Relaxed structures: amorphous B54Si32Zn14 oxide

A learned potential made each cell by melting and quenching, and DFT then relaxed it at 0 K.

A cell of the glass, with its volume free (B20O59Si12Zn5), relaxed in r2SCAN+rVV10:
96
Lattice="10.8684 0 0 0 10.8684 0 0 0 10.8684" pbc="T T T"
B 0.286 0.162 0.02
O 0.294 6.11 0.249
O 1.505 0.627 0.328
O 2.454 5.164 0.294
B 1.122 5.013 0.43
Zn 3.476 6.683 0.416
O 4.26 8.323 0.396
O 9.967 0.679 0.53
O 6.181 1.585 0.457
B 7.422 2.076 0.581
Si 5.43 0.197 0.847
O 0.577 3.808 0.785
Si 2.803 1.455 0.876
O 8.43 8.168 0.872
O 3.925 0.381 1.376
B 9.594 1.522 1.522
O 10.673 8.587 1.611
O 8.241 1.81 1.702
B 9.322 8.807 1.692
O 2.005 7.737 2.093
O 6.277 10.446 2.062
O 2.23 2.224 2.217
Si 0.879 3.084 2.216
B 0.617 7.716 2.276
O 10.419 2.122 2.444
O 8.785 9.673 2.623
O 9.205 4.833 3.113
O 0.099 6.813 3.14
B 2.975 7.885 3.068
O 6.676 8.122 3.104
Si 7.199 9.667 3.073
O 0.918 4.242 3.334
O 3.867 6.879 3.326
Zn 8.629 3.179 3.602
Si 10.615 5.33 3.682
O 3.058 9.028 3.81
O 0.785 9.792 3.929
B 7.142 7.214 4
O 6.316 6.198 4.37
B 2.06 9.787 4.432
O 8.364 7.412 4.611
O 7.011 10.24 4.574
Si 4.724 6.469 4.678
O 7.885 2.119 4.849
B 10.748 10.433 4.755
O 0.022 0.882 5.029
O 4.144 5.047 5.16
O 10.678 5.438 5.292
O 9.736 9.711 5.322
O 2.391 10.347 5.6
O 4.651 7.633 5.821
Si 9.037 8.341 5.76
B 4.629 4.014 5.915
Zn 4.004 9.554 5.947
B 8.36 1.765 6.04
O 3.921 2.854 5.994
Si 6.996 10.307 6.196
B 10.008 6.011 6.291
Si 0.109 1.7 6.446
O 1.253 2.834 6.431
O 10.051 7.376 6.532
O 9.495 2.309 6.649
O 5.858 4.126 6.553
O 7.775 8.87 6.692
O 7.741 0.733 6.756
O 5.57 9.984 6.863
Si 2.747 2.78 7.139
O 9.222 5.217 7.111
Zn 5.931 7.963 7.266
O 0.512 0.635 7.618
B 6.434 4.605 7.658
O 2.822 1.273 7.816
B 1.821 0.376 7.987
O 6.308 5.976 8.027
O 3.022 4.005 8.107
B 9.844 4.975 8.294
O 7.056 3.787 8.55
O 0.145 5.671 8.554
O 2.074 10.021 8.595
O 9.34 4.15 9.235
O 1.19 7.964 9.344
O 5.575 7.98 9.28
B 1.139 9.342 9.323
B 8.1 3.61 9.41
Si 6.027 6.402 9.62
Si 0.079 6.839 9.682
O 9.437 7.424 9.705
Zn 3.599 4.024 9.886
O 0.147 9.974 10.031
O 4.906 5.516 10.289
B 5.076 8.828 10.349
O 5.561 10.101 10.397
O 7.989 2.892 10.545
O 7.394 6.503 10.46
B 8.45 7.364 10.642
O 3.456 2.366 10.664

A cell of the glass, with its volume free (B20O59Si12Zn5), relaxed in r2SCAN+rVV10:
96
Lattice="10.8781 0 0 0 10.8781 0 0 0 10.8781" pbc="T T T"
O 8.653 0.048 0.035
Zn 1.571 2.8 0.156
O 10.553 7.473 0.318
B 5.506 1.114 0.438
O 6.592 5.987 0.433
O 1.808 0.832 0.541
O 6.75 1.892 0.499
O 9.231 2.647 0.721
Si 5.108 9.284 0.778
Si 8.154 1.276 0.944
Si 7.251 7.379 0.857
O 5.779 10.71 1.038
O 4.576 1.932 1.384
O 9.997 5.172 1.398
O 3.604 9.226 1.374
Zn 5.153 5.734 1.627
O 6.044 8.229 1.59
Si 10.005 6.796 1.662
O 8.462 7.22 1.938
Si 9.498 3.779 2.014
Zn 2.891 1.198 2.112
O 1.939 2.935 2.05
O 3.486 6.258 2.06
B 5.482 2.424 2.323
O 5.749 3.775 2.343
O 8.384 1.01 2.515
B 3.123 9.218 2.654
O 8.101 3.881 2.786
B 6.854 4.434 2.914
O 10.856 7.246 2.946
O 10.612 3.192 2.983
B 1.112 3.134 3.107
B 2.956 6.766 3.166
O 5.979 1.589 3.26
O 2.74 8.148 3.346
O 3.043 10.501 3.272
O 6.545 5.613 3.448
Si 7.367 0.911 3.803
O 2.587 5.962 4.233
O 1.645 3.191 4.34
O 7.218 10.306 4.315
Zn 7.565 6.723 4.523
Si 10.58 7.823 4.474
O 10.724 9.467 4.501
B 3.631 10.714 4.578
O 3.584 1.162 4.928
O 7.884 1.879 5.036
O 9.185 7.313 5.024
B 1.686 6.156 5.249
O 4.18 9.732 5.246
Zn 5.985 9.341 5.258
O 0.925 7.262 5.373
O 0.228 0.611 5.694
B 10.798 10.146 5.684
O 6.288 7.527 5.78
O 5.732 2.366 5.92
Si 1.755 3.565 5.89
B 7.089 2.28 6.077
Si 4.211 1.957 6.208
O 1.495 5.133 6.153
O 3.26 3.245 6.395
B 10.777 1.588 6.597
O 0.665 2.711 6.727
O 10.653 9.465 6.849
B 5.9 7.339 7.065
O 7.605 2.634 7.292
O 9.681 1.458 7.401
O 4.122 1.059 7.549
O 5.753 6.053 7.56
O 5.667 8.469 7.817
B 8.729 2.255 7.959
B 10.442 9.078 8.114
B 4.792 5.621 8.41
O 4.63 4.269 8.693
O 0.373 8.137 8.694
O 9.429 9.636 8.839
O 3.888 6.514 8.941
B 5.833 9.131 8.997
Si 3.681 1.133 9.089
O 6.856 10.064 9.062
O 2.529 0.008 9.323
O 8.768 2.614 9.288
B 3.529 3.899 9.402
O 3.022 2.625 9.461
B 2.905 6.158 9.823
Si 8.224 9.74 9.873
O 4.937 1.003 10.035
O 0.094 3.276 10.022
O 2.785 4.801 10.14
O 5.024 8.892 10.076
B 9.752 2.88 10.169
Si 0.837 8.057 10.243
O 2.081 7.057 10.359
B 1.841 10.7 10.516
O 7.893 8.312 10.565
O 1.175 9.54 10.773

A cell of the glass, with its volume free (B20O60Si12Zn6), relaxed in r2SCAN+rVV10:
98
Lattice="10.8978 0 0 0 10.8978 0 0 0 10.8978" pbc="T T T"
O 9.963 0.358 0.246
Si 8.288 4.149 0.242
B 2.921 8.884 0.158
O 9.347 5.324 0.304
O 2.127 0.88 0.412
O 8.623 7.661 0.399
O 6.508 8.626 0.422
O 3.801 5.404 0.478
B 9.723 6.712 0.485
O 4.853 2.363 0.629
O 8.937 2.748 0.649
B 5.28 8.976 0.797
B 1.782 2.022 1.124
O 6.966 4.344 1.147
O 2.494 8.034 1.127
Si 9.899 1.613 1.257
O 0.478 2.251 1.413
B 4.058 3.001 1.454
O 2.697 2.871 1.639
O 10.448 6.931 1.718
O 4.962 9.229 2.134
Zn 3.541 5.819 2.201
O 4.576 3.918 2.453
Si 6.147 4.372 2.496
B 2.588 8.294 2.478
O 9.392 1.104 2.713
O 5.972 5.944 2.931
B 9.837 6.919 2.905
O 2.263 9.536 2.936
O 8.55 6.43 3.067
O 3.028 7.278 3.293
B 5.585 8.971 3.312
O 3.273 0.74 3.402
O 6.784 8.362 3.408
O 6.898 3.506 3.645
Si 7.137 6.813 3.701
O 9.822 9.612 3.833
B 2.618 10.521 3.807
Si 9.857 0.329 4.043
O 10.488 7.357 4.045
B 3.637 1.776 4.25
O 0.469 0.752 4.428
O 4.969 1.926 4.488
O 4.845 9.264 4.487
B 10.4 8.605 4.57
O 2.732 2.58 4.857
Si 6.075 3.013 4.959
Zn 3.434 7.888 5.153
O 2.283 10.412 5.157
O 6.645 10.569 5.217
O 8.985 0.738 5.324
O 7.003 6.448 5.26
B 1.216 0.311 5.491
B 5.39 10.11 5.519
O 5.417 4.309 5.639
O 10.866 8.832 5.837
O 6.98 2.22 6.02
Si 7.577 0.705 6.057
B 2.792 3.228 6.09
Si 5.843 5.788 6.208
O 4.532 6.702 6.232
O 1.938 7.53 6.273
O 2.447 4.44 6.356
B 0.718 7.952 6.607
O 4.655 10.373 6.581
O 0.961 0.697 6.772
O 3.084 2.237 7.175
Zn 2.91 6.044 7.278
O 7.644 0.271 7.593
Zn 4.635 0.996 7.633
O 6.544 5.552 7.621
O 0.173 7.566 7.835
Si 1.739 1.567 7.874
O 8.914 6.19 8.416
O 0.742 2.642 8.51
O 0.249 4.922 8.527
B 7.203 0.785 8.789
Si 10.479 6.354 8.752
O 5.991 1.449 8.857
Si 7.467 5.665 8.9
O 2.443 0.582 8.961
B 1.038 3.915 9.008
O 4.486 4.373 9.047
O 2.816 6.474 9.096
O 9.705 9.988 9.186
O 7.603 4.168 9.623
Zn 0.146 8.881 9.776
O 7.976 0.637 9.896
Zn 5.487 3.062 9.892
O 2.03 4.063 9.897
Si 3.331 5.157 9.87
O 6.847 6.711 9.973
B 9.212 10.894 10.025
B 2.175 0.131 10.222
O 10.692 7.028 10.241
O 1.96 9.618 10.33
B 7.36 7.642 10.845
O 4.227 9.17 10.815

A cell of the glass, with its volume free (B22O62Si12Zn5), relaxed in r2SCAN+rVV10:
101
Lattice="10.834 0 0 0 10.834 0 0 0 10.834" pbc="T T T"
O 4.043 1.961 0.096
O 10.066 3.281 0.072
Zn 7.633 4.316 0.213
O 2.76 6.283 0.322
Si 3.851 7.529 0.28
O 5.36 6.89 0.414
O 5.948 0.196 0.63
O 6.405 2.799 0.616
O 0.45 6.813 0.645
O 1.649 2.733 0.839
B 1.637 6.309 1.115
O 8.263 0.217 1.175
Si 9.851 0.296 1.345
Si 0.144 2.962 1.415
B 6.995 10.641 1.43
O 3.44 8.282 1.655
O 10.332 1.646 2.083
B 6.441 3.036 2.104
O 7.734 3.876 2.106
O 10.518 9.92 2.177
O 1.649 5.831 2.398
O 6.834 9.654 2.38
O 10.833 4.108 2.482
O 5.38 3.867 2.593
O 6.577 1.81 2.845
O 7.397 6.125 2.87
B 0.669 9.386 2.946
B 7.731 4.818 3.098
Si 3.281 8.923 3.123
O 1.954 9.896 3.071
B 0.466 5.235 3.185
B 5.877 9.303 3.261
O 4.621 9.828 3.327
O 10.194 6.127 3.422
B 10.129 7.452 3.612
O 0.436 8.215 3.597
B 4.907 3.8 3.891
Zn 2.933 5.826 3.884
O 8.915 8.06 3.883
Si 7.529 7.249 4.038
B 5.985 1.663 4.063
O 6.185 8.199 4.096
O 3.296 7.729 4.24
O 1.889 2.693 4.442
O 7.959 4.322 4.359
O 4.337 4.829 4.527
O 1.127 4.935 4.498
O 5.128 2.587 4.595
O 6.274 0.506 4.754
B 1.241 3.672 5.075
Zn 2.432 1.169 5.205
O 7.518 6.415 5.449
B 7.909 5.088 5.478
Zn 4.617 7.735 5.628
O 3.157 10.495 5.831
B 6.893 0.159 5.902
O 7.693 9.891 5.859
O 0.675 3.547 6.368
O 9.892 10.352 6.385
O 0.68 1.179 6.662
O 8.225 4.492 6.653
B 4.159 10.423 6.719
O 4.913 9.264 6.817
B 8.71 9.758 6.762
O 6.819 0.875 7.082
B 0.35 2.452 7.096
B 0.052 0.022 7.158
O 4.809 6.609 7.219
O 4.494 0.637 7.587
B 5.067 5.401 7.774
B 5.759 1.032 7.939
O 4.218 4.337 8.01
O 8.499 9.157 7.952
Si 7.875 5.146 8.088
O 2.186 5.455 8.147
O 8.583 6.586 8.183
O 10.503 2.519 8.296
O 6.307 5.172 8.349
O 0.399 10.286 8.318
Zn 5.012 8.243 8.448
B 2.938 4.36 8.465
B 1.012 5.873 8.676
O 0.778 7.203 8.84
Si 8.354 7.958 9.009
O 0.057 5.009 9.113
O 6.022 1.574 9.165
O 2.448 3.331 9.232
O 8.483 4.048 9.157
Si 10.077 3.669 9.349
O 6.796 8.021 9.619
O 3.784 8.415 9.808
Si 0.814 10.601 9.846
O 2.019 0.815 9.859
O 9.487 8.188 10.139
Si 0.234 7.835 10.233
Si 2.554 2.23 10.425
O 1.108 9.165 10.526
O 10.391 0.374 10.65
B 6.559 6.968 10.611
Si 5.589 1.592 10.717
O 7.583 6.142 10.736

A cell of the glass, with its volume free (B20O60Si12Zn6), relaxed in r2SCAN+rVV10:
98
Lattice="11.0369 0 0 0 11.0369 0 0 0 11.0369" pbc="T T T"
O 6.894 1.486 0.273
B 6.647 3.797 0.335
O 10.513 4.259 0.492
O 7.951 4.055 0.639
B 4.975 9.023 1.023
O 4.298 10.208 1.054
O 4.259 1.832 1.16
O 8.094 10.692 1.2
B 7.578 0.865 1.334
O 5.725 3.714 1.333
B 4.497 3.155 1.469
Si 9.29 4.094 1.528
Si 4.073 0.473 2.02
O 3.484 3.925 1.968
O 4.392 6.199 2.044
O 5.701 8.566 2.142
O 9.655 2.803 2.433
O 7.65 1.589 2.519
B 3.557 5.2 2.503
Zn 7.667 9.431 2.456
O 9.279 5.327 2.573
O 2.612 0.531 2.709
O 6.862 6.262 2.839
O 8.864 7.972 2.761
Si 5.482 7.073 2.855
B 8.85 1.914 3.137
O 5.231 0.356 3.154
Si 8.415 6.512 3.247
O 2.763 5.429 3.565
B 5.727 1.174 4.118
O 5.359 2.52 4.149
O 2.047 8.64 4.053
Si 1.938 0.717 4.167
O 9.191 1.441 4.336
Zn 1.768 3.993 4.345
Zn 1.503 6.893 4.339
O 1.235 2.183 4.406
O 5.077 7.45 4.351
O 7.665 9.751 4.394
B 0.929 9.259 4.52
O 0.791 10.66 4.48
Zn 9.179 8.631 4.749
B 5.984 3.518 4.843
O 8.626 6.5 4.879
O 5.354 4.729 5.003
O 0.643 5.389 4.998
O 10.969 8.482 5.043
O 6.471 0.695 5.154
B 7.454 10.775 5.246
O 3.146 0.538 5.257
Zn 10.5 2.315 5.286
O 7.237 3.331 5.408
B 4.394 7.46 5.506
Zn 9.928 5.362 5.557
B 4.223 5.016 5.698
O 3.375 3.988 6.089
O 3.906 6.291 6.075
O 4.19 8.624 6.154
O 8.193 10.749 6.41
B 3.062 0.678 6.611
O 10.384 3.69 6.642
B 7.225 2.828 6.693
O 2.498 1.787 7.163
O 8.182 1.986 7.182
O 1.729 8.816 7.318
B 8.272 0.639 7.4
Si 3.327 9.163 7.4
O 6.18 3.245 7.473
Si 2.831 3.315 7.484
O 3.485 10.758 7.46
B 0.062 4.033 7.771
O 1.429 3.967 7.881
B 1.002 7.918 8.05
O 10.68 8.068 8.19
O 7.049 8.844 8.25
B 7.078 7.491 8.528
O 1.638 6.859 8.632
O 8.297 6.851 8.554
O 8.494 0.16 8.66
O 3.938 3.459 8.656
O 3.908 8.621 8.779
Si 5.491 3.034 8.93
O 10.438 4.546 8.857
O 5.928 6.846 8.888
O 5.605 1.459 9.319
Si 9.557 7.616 9.285
Si 7.782 9.876 9.296
B 2.243 6.164 9.647
Si 4.618 7.475 9.628
O 3.576 6.272 9.905
O 8.916 8.939 9.999
O 6.22 3.906 10.057
O 6.534 10.481 10.127
B 6.342 0.798 10.262
Si 10.919 5.178 10.287
O 1.497 5.335 10.423
O 10.207 6.639 10.39
O 5.016 8.167 11.02

A cell of the glass, with its volume free (B20O59Si12Zn5), relaxed in r2SCAN+rVV10:
96
Lattice="10.943 0 0 0 10.943 0 0 0 10.943" pbc="T T T"
Si 8.364 6.726 0.008
O 5.066 9.085 0.245
O 5.972 3.728 0.426
O 5.151 6.408 0.393
O 1.623 9.947 0.384
O 5.951 0.702 0.593
O 7.354 7.833 0.679
Si 0.116 10.41 0.854
Si 5.766 7.808 0.971
O 9.349 6.098 1.065
O 10.609 2.901 1.279
O 10.297 9.114 1.429
Zn 10.327 4.654 1.666
B 5.959 3.528 1.766
O 0.164 0.66 1.878
B 5.619 1.059 1.862
B 0.284 2.064 2.164
B 10.536 8.147 2.347
O 5.874 2.307 2.36
O 5.949 4.67 2.526
O 0.766 7.483 2.46
O 5.464 7.873 2.553
O 5.011 0.122 2.653
O 0.981 2.376 3.261
O 0.29 5.324 3.303
B 4.568 7.351 3.446
O 9.582 8.009 3.368
B 0.921 6.504 3.452
O 7.588 0.005 3.593
B 5.411 4.932 3.74
B 8.863 0.523 3.81
O 9.083 1.865 3.757
O 3.558 8.094 3.945
B 4.951 0.104 4.007
O 4.702 6.075 3.957
O 9.824 10.592 4.225
Zn 0.524 3.749 4.423
B 7.025 10.002 4.415
O 1.662 6.763 4.572
Si 9.468 9.05 4.568
O 4.241 1.007 4.71
O 5.703 10.073 4.699
B 8.705 2.628 4.84
O 5.589 4.077 4.803
B 2.703 7.582 4.951
O 7.846 9.042 5.035
O 9.263 3.844 5.051
O 7.797 1.996 5.67
O 10.365 8.575 5.785
O 6.909 6.025 5.904
O 1.254 3.724 6.14
Zn 8.779 5.253 6.126
Si 5.853 4.84 6.216
O 2.897 7.882 6.235
Si 4.151 1.283 6.307
O 1.34 1.345 6.406
B 1.927 2.632 6.393
O 3.33 2.616 6.638
Zn 7.323 7.755 6.627
O 1.125 9.956 6.632
B 1.854 0.134 6.685
B 0.18 9.029 6.832
O 4.485 5.364 6.866
O 3.281 10.92 6.889
O 5.622 1.315 6.964
Si 6.975 2.211 7.041
Zn 4.121 8.961 7.104
O 6.635 3.783 7.201
O 8.961 6.768 7.24
O 6.051 8.94 7.452
O 7.983 10.23 7.916
O 10.883 8.48 8.058
B 8.634 0.489 8.168
O 9.997 0.524 8.203
O 7.917 1.659 8.228
B 6.663 9.915 8.205
Si 3.902 5.528 8.347
Si 10 7.153 8.437
O 2.347 5.092 8.536
O 0.064 5.864 8.603
O 3.949 7.142 8.698
B 1.38 5.973 8.933
O 1.264 0.305 9.085
O 2.903 9.143 9.095
B 10.822 0.233 9.247
B 2.852 7.783 9.214
O 6.019 10.531 9.212
O 4.917 4.771 9.331
O 1.752 7.117 9.648
O 9.164 7.497 9.757
Si 2.349 10.418 9.981
O 7.366 5.642 10.186
O 3.716 0.273 10.285
O 10.261 10.804 10.421
Si 5.872 5.148 10.576
Si 5.191 10.586 10.585
